Relaxed structures from a DFT study of the reaction O-Ti(OiPr)3* + H2O → O-Ti(OH)(OiPr)2* + iPrOH (co-reactant's ligand exchange; following O-H* + Ti(OiPr)4 → O-Ti(OiPr)3* + iPrOH; the grafted Ti is bonded to one O and one OH of the surface) on hydroxylated anatase TiO2(001), with 4.7 terminal OH per nm²

They can include metastable forms and reference structures, such as a clean host or a free molecule. Learned potentials proposed many of the starting structures, and made any amorphous part.

A slab (C6H26O81Ti37), relaxed in r2SCAN+rVV10 with the first 63 atoms held:
150
Lattice="11.3252 0 0 0 11.3252 0 0 0 30" pbc="T T F"
H 8.209 0.358 6
H 1.219 0.565 6.51
H 5.074 3.08 6.616
O 7.602 0.597 6.709
H 11.316 2.146 6.725
O 0.296 0.587 6.818
O 3.492 0.589 6.821
H 3.692 1.567 6.768
H 7.426 2.144 6.76
O 11.254 3.138 6.788
O 4.137 3.077 6.883
O 7.269 3.125 6.881
O 0.017 5.879 7.621
O 3.733 5.895 7.627
O 7.56 5.909 7.598
O 11.28 9.149 7.622
O 3.805 9.166 7.598
O 7.571 9.197 7.658
Ti 11.31 4.165 8.206
Ti 3.755 10.856 8.22
Ti 7.536 10.867 8.233
Ti 3.772 4.221 8.28
Ti 7.527 4.213 8.252
Ti 11.322 10.812 8.269
Ti -0.001 7.499 8.414
Ti 3.772 7.538 8.405
Ti 7.549 7.511 8.417
O 9.453 11.131 8.65
O 5.666 11.151 8.643
O 1.91 3.917 8.657
O 9.411 4.004 8.693
O 5.644 4.198 8.778
O 5.663 7.532 8.775
O 9.434 7.519 8.785
O 1.884 7.566 8.78
O 1.871 10.9 8.752
O 3.765 3.738 10.233
O 7.541 3.722 10.218
O 11.323 3.737 10.187
O 7.551 11.246 10.197
O 11.315 11.25 10.237
O 3.781 11.277 10.204
O 3.774 7.502 10.328
O 7.546 7.479 10.333
O 11.324 7.494 10.337
Ti 1.874 3.714 10.639
Ti 9.431 3.734 10.633
Ti 5.655 11.305 10.639
Ti 9.438 11.298 10.65
Ti 5.659 3.75 10.664
Ti 1.887 7.501 10.727
Ti 5.658 7.518 10.728
Ti 9.437 7.51 10.728
Ti 1.89 11.271 10.658
O 1.876 1.839 11.058
O 5.665 1.846 11.06
O 9.434 1.844 11.06
O 1.883 5.615 11.093
O 5.657 5.632 11.125
O 9.435 5.617 11.103
O 1.894 9.389 11.119
O 5.66 9.404 11.093
O 9.427 9.398 11.096
O 1.895 11.289 12.641
O 5.657 11.284 12.601
O 9.434 11.3 12.639
O 1.881 3.724 12.671
O 5.655 3.731 12.693
O 9.435 3.734 12.681
O 1.888 7.498 12.699
O 5.653 7.515 12.699
O 9.424 7.522 12.666
Ti 1.887 9.405 13.042
Ti 5.658 9.411 13.033
Ti 9.434 9.421 13.03
Ti 1.886 1.838 13.104
Ti 5.659 1.83 13.071
Ti 9.445 1.87 13.099
Ti 1.88 5.583 13.117
Ti 5.651 5.591 13.131
Ti 9.424 5.615 13.095
O 3.774 9.432 13.437
O 7.545 9.426 13.432
O 11.322 9.433 13.427
O 7.556 1.837 13.506
O 11.323 1.85 13.532
O 3.784 1.859 13.518
O 11.32 5.634 13.528
O 3.759 5.628 13.579
O 7.532 5.614 13.559
O 5.681 1.362 14.954
O 1.913 1.541 15.032
O 9.439 6.048 14.989
O 1.885 9.428 14.987
O 5.658 9.407 14.987
O 9.436 9.36 14.98
O 9.412 1.666 15.082
O 1.843 5.76 15.127
O 5.656 5.778 15.128
Ti 3.771 9.399 15.361
Ti 7.547 9.386 15.354
Ti 11.321 9.43 15.351
Ti 0.013 1.432 15.521
Ti 3.803 1.363 15.477
Ti 7.547 1.365 15.455
Ti 7.557 6.068 15.529
Ti 11.303 6.101 15.488
Ti 3.772 6.035 15.555
O 3.734 7.73 16.122
O 0.058 7.769 16.127
O 7.599 11.029 16.14
O 7.512 7.757 16.158
O 3.767 11.009 16.185
O 11.291 11.047 16.156
O 0.121 2.542 16.847
O 4.061 2.492 16.812
O 7.168 2.529 16.839
H 3.934 3.495 16.91
O 7.889 4.998 16.922
H 7.651 4.027 16.963
O 3.705 4.976 17.02
O 10.841 5.08 16.977
H 6.22 2.544 17.071
H 9.869 5.01 17.094
H 2.927 5.015 17.683
H 2.142 0.979 17.97
Ti 0.361 3.605 18.391
H 1.301 5.878 18.519
O 1.67 4.99 18.569
H 8.95 1.555 18.764
H 0.169 11.205 18.947
C 1.954 1.089 19.046
O 1.247 2.306 19.226
O 10.166 3.849 19.281
H 3.833 2.056 19.444
H 1.641 10.312 19.355
C 1.101 11.249 19.512
H 3.882 0.292 19.567
H 8.187 3.748 19.668
C 3.28 1.179 19.776
C 9.046 1.785 19.827
C 9.108 3.285 20.045
H 9.952 1.313 20.211
H 8.185 1.361 20.347
H 0.873 0.017 20.576
H 3.115 1.248 20.853
C 9.304 3.657 21.503
H 9.355 4.74 21.618
H 10.233 3.221 21.876
H 8.476 3.281 22.105

A slab (C6H26O81Ti37), relaxed in r2SCAN+rVV10 with the first 63 atoms held:
150
Lattice="11.3252 0 0 0 11.3252 0 0 0 30" pbc="T T F"
H 8.209 0.358 6
H 1.219 0.565 6.51
H 5.074 3.08 6.616
O 7.602 0.597 6.709
H 11.316 2.146 6.725
O 0.296 0.587 6.818
O 3.492 0.589 6.821
H 3.692 1.567 6.768
H 7.426 2.144 6.76
O 11.254 3.138 6.788
O 4.137 3.077 6.883
O 7.269 3.125 6.881
O 0.017 5.879 7.621
O 3.733 5.895 7.627
O 7.56 5.909 7.598
O 11.28 9.149 7.622
O 3.805 9.166 7.598
O 7.571 9.197 7.658
Ti 11.31 4.165 8.206
Ti 3.755 10.856 8.22
Ti 7.536 10.867 8.233
Ti 3.772 4.221 8.28
Ti 7.527 4.213 8.252
Ti 11.322 10.812 8.269
Ti -0.001 7.499 8.414
Ti 3.772 7.538 8.405
Ti 7.549 7.511 8.417
O 9.453 11.131 8.65
O 5.666 11.151 8.643
O 1.91 3.917 8.657
O 9.411 4.004 8.693
O 5.644 4.198 8.778
O 5.663 7.532 8.775
O 9.434 7.519 8.785
O 1.884 7.566 8.78
O 1.871 10.9 8.752
O 3.765 3.738 10.233
O 7.541 3.722 10.218
O 11.323 3.737 10.187
O 7.551 11.246 10.197
O 11.315 11.25 10.237
O 3.781 11.277 10.204
O 3.774 7.502 10.328
O 7.546 7.479 10.333
O 11.324 7.494 10.337
Ti 1.874 3.714 10.639
Ti 9.431 3.734 10.633
Ti 5.655 11.305 10.639
Ti 9.438 11.298 10.65
Ti 5.659 3.75 10.664
Ti 1.887 7.501 10.727
Ti 5.658 7.518 10.728
Ti 9.437 7.51 10.728
Ti 1.89 11.271 10.658
O 1.876 1.839 11.058
O 5.665 1.846 11.06
O 9.434 1.844 11.06
O 1.883 5.615 11.093
O 5.657 5.632 11.125
O 9.435 5.617 11.103
O 1.894 9.389 11.119
O 5.66 9.404 11.093
O 9.427 9.398 11.096
O 1.897 11.289 12.641
O 5.653 11.285 12.603
O 9.432 11.3 12.637
O 1.88 3.724 12.671
O 5.658 3.731 12.694
O 9.434 3.734 12.681
O 1.888 7.5 12.698
O 5.655 7.516 12.699
O 9.426 7.519 12.672
Ti 1.887 9.405 13.041
Ti 5.656 9.411 13.032
Ti 9.431 9.421 13.029
Ti 1.891 1.839 13.103
Ti 5.659 1.831 13.074
Ti 9.446 1.87 13.096
Ti 1.879 5.585 13.113
Ti 5.655 5.593 13.132
Ti 9.427 5.614 13.103
O 3.773 9.429 13.437
O 7.543 9.425 13.429
O 11.321 9.435 13.422
O 7.552 1.834 13.506
O 11.321 1.844 13.528
O 3.78 1.86 13.522
O 11.324 5.635 13.53
O 3.761 5.631 13.573
O 7.536 5.619 13.563
O 5.675 1.382 14.962
O 1.908 1.543 15.033
O 9.447 5.994 15.011
O 1.883 9.426 14.986
O 5.658 9.415 14.987
O 9.433 9.373 14.976
O 9.411 1.665 15.079
O 1.849 5.77 15.118
O 5.655 5.778 15.127
Ti 11.319 9.427 15.343
Ti 3.77 9.401 15.359
Ti 7.546 9.39 15.351
Ti 0.008 1.421 15.513
Ti 3.796 1.364 15.487
Ti 7.546 1.369 15.456
Ti 3.775 6.043 15.545
Ti 7.56 6.065 15.538
Ti 11.319 6.094 15.5
O 3.745 7.737 16.119
O 0.037 7.768 16.11
O 7.594 11.034 16.141
O 7.52 7.759 16.151
O 3.762 11.012 16.188
O 11.289 11.044 16.153
O 4.036 2.476 16.844
O 7.18 2.532 16.845
O 0.112 2.517 16.855
H 3.918 3.48 16.909
H 7.645 4.042 16.988
O 3.682 4.973 17
O 7.84 5.021 16.955
O 10.933 5.072 17.011
H 6.235 2.543 17.084
H 9.971 5.06 17.191
H 2.883 4.983 17.635
H 1.931 0.897 18.003
Ti 0.305 3.534 18.417
O 1.75 4.771 18.666
H 8.803 1.604 18.818
H 11.285 11.095 18.968
C 1.75 0.965 19.083
O 1.029 2.169 19.319
O 10.103 3.864 19.277
H 1.434 10.174 19.301
H 2.277 4.538 19.438
H 3.652 1.901 19.466
C 0.905 11.106 19.513
H 3.67 0.141 19.591
H 8.126 3.842 19.689
C 3.082 1.036 19.805
C 8.914 1.85 19.875
C 9.035 3.352 20.063
H 9.801 1.35 20.266
H 8.037 1.473 20.406
H 0.698 11.151 20.585
H 2.926 1.104 20.884
C 9.264 3.742 21.511
H 9.372 4.823 21.604
H 10.173 3.264 21.883
H 8.425 3.421 22.131

A slab (C6H26O81Ti37), relaxed in r2SCAN+rVV10 with the first 63 atoms held:
150
Lattice="11.3252 0 0 0 11.3252 0 0 0 30" pbc="T T F"
H 8.209 0.358 6
H 1.219 0.565 6.51
H 5.074 3.08 6.616
O 7.602 0.597 6.709
H 11.316 2.146 6.725
O 0.296 0.587 6.818
O 3.492 0.589 6.821
H 3.692 1.567 6.768
H 7.426 2.144 6.76
O 11.254 3.138 6.788
O 4.137 3.077 6.883
O 7.269 3.125 6.881
O 0.017 5.879 7.621
O 3.733 5.895 7.627
O 7.56 5.909 7.598
O 11.28 9.149 7.622
O 3.805 9.166 7.598
O 7.571 9.197 7.658
Ti 11.31 4.165 8.206
Ti 3.755 10.856 8.22
Ti 7.536 10.867 8.233
Ti 3.772 4.221 8.28
Ti 7.527 4.213 8.252
Ti 11.322 10.812 8.269
Ti -0.001 7.499 8.414
Ti 3.772 7.538 8.405
Ti 7.549 7.511 8.417
O 9.453 11.131 8.65
O 5.666 11.151 8.643
O 1.91 3.917 8.657
O 9.411 4.004 8.693
O 5.644 4.198 8.778
O 5.663 7.532 8.775
O 9.434 7.519 8.785
O 1.884 7.566 8.78
O 1.871 10.9 8.752
O 3.765 3.738 10.233
O 7.541 3.722 10.218
O 11.323 3.737 10.187
O 7.551 11.246 10.197
O 11.315 11.25 10.237
O 3.781 11.277 10.204
O 3.774 7.502 10.328
O 7.546 7.479 10.333
O 11.324 7.494 10.337
Ti 1.874 3.714 10.639
Ti 9.431 3.734 10.633
Ti 5.655 11.305 10.639
Ti 9.438 11.298 10.65
Ti 5.659 3.75 10.664
Ti 1.887 7.501 10.727
Ti 5.658 7.518 10.728
Ti 9.437 7.51 10.728
Ti 1.89 11.271 10.658
O 1.876 1.839 11.058
O 5.665 1.846 11.06
O 9.434 1.844 11.06
O 1.883 5.615 11.093
O 5.657 5.632 11.125
O 9.435 5.617 11.103
O 1.894 9.389 11.119
O 5.66 9.404 11.093
O 9.427 9.398 11.096
O 5.646 11.288 12.609
O 9.415 11.3 12.64
O 1.869 3.72 12.669
O 5.663 3.724 12.699
O 9.444 3.73 12.688
O 1.912 7.502 12.69
O 5.659 7.519 12.692
O 9.4 7.513 12.68
O 1.908 11.296 12.654
Ti 1.899 9.41 13.024
Ti 5.654 9.412 13.023
Ti 9.407 9.423 13.013
Ti 5.651 1.831 13.09
Ti 1.852 1.852 13.122
Ti 9.461 1.87 13.106
Ti 1.874 5.592 13.107
Ti 5.661 5.596 13.124
Ti 9.441 5.618 13.115
O 3.779 9.417 13.427
O 7.528 9.421 13.419
O 11.316 9.413 13.353
O 7.559 1.805 13.527
O 11.314 1.794 13.528
O 3.772 5.636 13.549
O 0.003 5.678 13.505
O 3.766 1.834 13.55
O 7.541 5.629 13.567
O 9.42 9.368 14.95
O 5.672 1.439 14.99
O 1.883 9.411 14.965
O 5.653 9.416 14.992
O 1.888 1.718 15.109
O 9.413 1.791 15.141
O 1.884 5.73 15.093
O 5.646 5.807 15.103
O 9.448 5.827 15.068
Ti 11.312 9.397 15.235
Ti 3.767 9.395 15.341
Ti 7.54 9.379 15.34
Ti 3.788 1.387 15.509
Ti 7.555 1.375 15.474
Ti 0.019 5.955 15.537
Ti 3.779 6.041 15.52
Ti 7.553 6.04 15.546
Ti 0.023 1.5 15.633
H 10.137 3.764 15.641
O 11.083 3.858 15.837
O 0.005 7.703 15.905
O 11.278 11.068 15.944
O 3.728 7.736 16.105
O 7.547 7.752 16.141
O 3.727 11.03 16.144
O 7.614 11.03 16.121
O 7.179 2.468 16.926
H 4.082 3.423 16.926
O 4.083 2.421 16.95
H 7.488 4.009 17.017
O 3.754 4.963 16.988
O 7.637 4.995 16.967
H 6.239 2.421 17.178
O 0.112 1.924 17.385
O 0.144 5.667 17.486
H 2.973 4.758 17.561
Ti 0.136 3.674 17.874
H 9.511 7.456 17.864
H 0.635 7.561 18.066
H 2.402 2.901 18.367
O 1.898 3.723 18.455
C 0.11 6.712 18.509
H 9.044 1.34 18.672
C 9.989 7.079 18.769
O 10.234 3.68 19.141
H 9.431 6.208 19.115
H 8.233 3.56 19.432
H 1.886 6.022 19.545
H 9.938 7.856 19.535
C 9.123 1.625 19.72
C 0.852 6.288 19.761
C 9.142 3.132 19.874
H 10.037 1.191 20.131
H 8.265 1.211 20.254
H 0.367 5.444 20.254
H 0.853 7.13 20.455
C 9.268 3.579 21.319
H 9.292 4.667 21.387
H 10.186 3.18 21.756
H 8.419 3.215 21.9

A slab (C6H26O81Ti37), relaxed in r2SCAN+rVV10 with the first 63 atoms held:
150
Lattice="11.3252 0 0 0 11.3252 0 0 0 30" pbc="T T F"
H 8.209 0.358 6
H 1.219 0.565 6.51
H 5.074 3.08 6.616
O 7.602 0.597 6.709
H 11.316 2.146 6.725
O 0.296 0.587 6.818
O 3.492 0.589 6.821
H 3.692 1.567 6.768
H 7.426 2.144 6.76
O 11.254 3.138 6.788
O 4.137 3.077 6.883
O 7.269 3.125 6.881
O 0.017 5.879 7.621
O 3.733 5.895 7.627
O 7.56 5.909 7.598
O 11.28 9.149 7.622
O 3.805 9.166 7.598
O 7.571 9.197 7.658
Ti 11.31 4.165 8.206
Ti 3.755 10.856 8.22
Ti 7.536 10.867 8.233
Ti 3.772 4.221 8.28
Ti 7.527 4.213 8.252
Ti 11.322 10.812 8.269
Ti -0.001 7.499 8.414
Ti 3.772 7.538 8.405
Ti 7.549 7.511 8.417
O 9.453 11.131 8.65
O 5.666 11.151 8.643
O 1.91 3.917 8.657
O 9.411 4.004 8.693
O 5.644 4.198 8.778
O 5.663 7.532 8.775
O 9.434 7.519 8.785
O 1.884 7.566 8.78
O 1.871 10.9 8.752
O 3.765 3.738 10.233
O 7.541 3.722 10.218
O 11.323 3.737 10.187
O 7.551 11.246 10.197
O 11.315 11.25 10.237
O 3.781 11.277 10.204
O 3.774 7.502 10.328
O 7.546 7.479 10.333
O 11.324 7.494 10.337
Ti 1.874 3.714 10.639
Ti 9.431 3.734 10.633
Ti 5.655 11.305 10.639
Ti 9.438 11.298 10.65
Ti 5.659 3.75 10.664
Ti 1.887 7.501 10.727
Ti 5.658 7.518 10.728
Ti 9.437 7.51 10.728
Ti 1.89 11.271 10.658
O 1.876 1.839 11.058
O 5.665 1.846 11.06
O 9.434 1.844 11.06
O 1.883 5.615 11.093
O 5.657 5.632 11.125
O 9.435 5.617 11.103
O 1.894 9.389 11.119
O 5.66 9.404 11.093
O 9.427 9.398 11.096
O 1.894 11.292 12.646
O 5.652 11.287 12.605
O 9.432 11.297 12.636
O 1.873 3.721 12.672
O 5.666 3.728 12.693
O 9.431 3.728 12.68
O 1.894 7.506 12.689
O 5.656 7.519 12.697
O 9.427 7.515 12.682
Ti 1.89 9.408 13.038
Ti 5.659 9.412 13.03
Ti 9.432 9.417 13.027
Ti 1.887 1.847 13.106
Ti 5.656 1.834 13.077
Ti 9.434 1.864 13.097
Ti 1.89 5.593 13.11
Ti 5.659 5.595 13.132
Ti 9.425 5.603 13.114
O 3.775 9.434 13.437
O 7.545 9.425 13.428
O 11.324 9.43 13.421
O 7.548 1.827 13.508
O 11.314 1.826 13.548
O 3.774 1.858 13.524
O 11.322 5.621 13.525
O 3.774 5.619 13.559
O 7.539 5.62 13.574
O 5.671 1.414 14.973
O 1.899 1.603 15.048
O 9.445 5.906 15.05
O 1.885 9.422 14.988
O 5.66 9.421 14.988
O 9.436 9.39 14.975
O 9.401 1.671 15.077
O 5.645 5.809 15.116
O 1.88 5.868 15.059
Ti 0 9.434 15.337
Ti 7.547 9.398 15.348
Ti 3.774 9.425 15.356
Ti 0 1.427 15.517
Ti 3.785 1.401 15.496
Ti 7.541 1.378 15.469
Ti 3.773 6.074 15.543
Ti 11.32 6.106 15.485
Ti 7.553 6.065 15.56
O 0.023 7.779 16.118
O 3.755 7.757 16.131
O 7.584 11.038 16.144
O 11.299 11.055 16.144
O 7.536 7.77 16.156
O 3.759 11.037 16.171
O 4.026 2.522 16.842
O 0.023 2.486 16.922
O 7.192 2.523 16.876
H 0.009 3.475 16.954
H 3.848 3.502 16.977
H 7.57 4.08 17.042
O 3.647 5.038 17.043
O 7.664 5.07 17.019
O 11.304 5.089 16.982
H 6.245 2.542 17.108
H 9.562 9.011 17.695
H 3.052 5.298 17.79
H 9.471 3.049 18.541
Ti 0.122 5.564 18.765
H 8.453 7.131 18.843
C 9.354 9.078 18.762
H 8.417 9.622 18.896
O 1.947 5.828 19.054
O 10.466 6.989 19.113
H 10.158 9.643 19.24
H 2.309 6.646 19.405
C 9.246 7.687 19.358
H 11.121 1.522 19.534
C 9.763 3.185 19.589
O 10.841 4.13 19.607
H 8.234 4.671 19.913
H 9.488 1.117 20.088
C 10.279 1.869 20.132
H 7.771 3.03 20.377
C 8.593 3.747 20.371
C 8.981 7.708 20.851
H 8.031 8.205 21.057
H 10.599 1.985 21.17
H 8.936 6.694 21.25
H 8.887 3.948 21.403
H 9.776 8.253 21.366
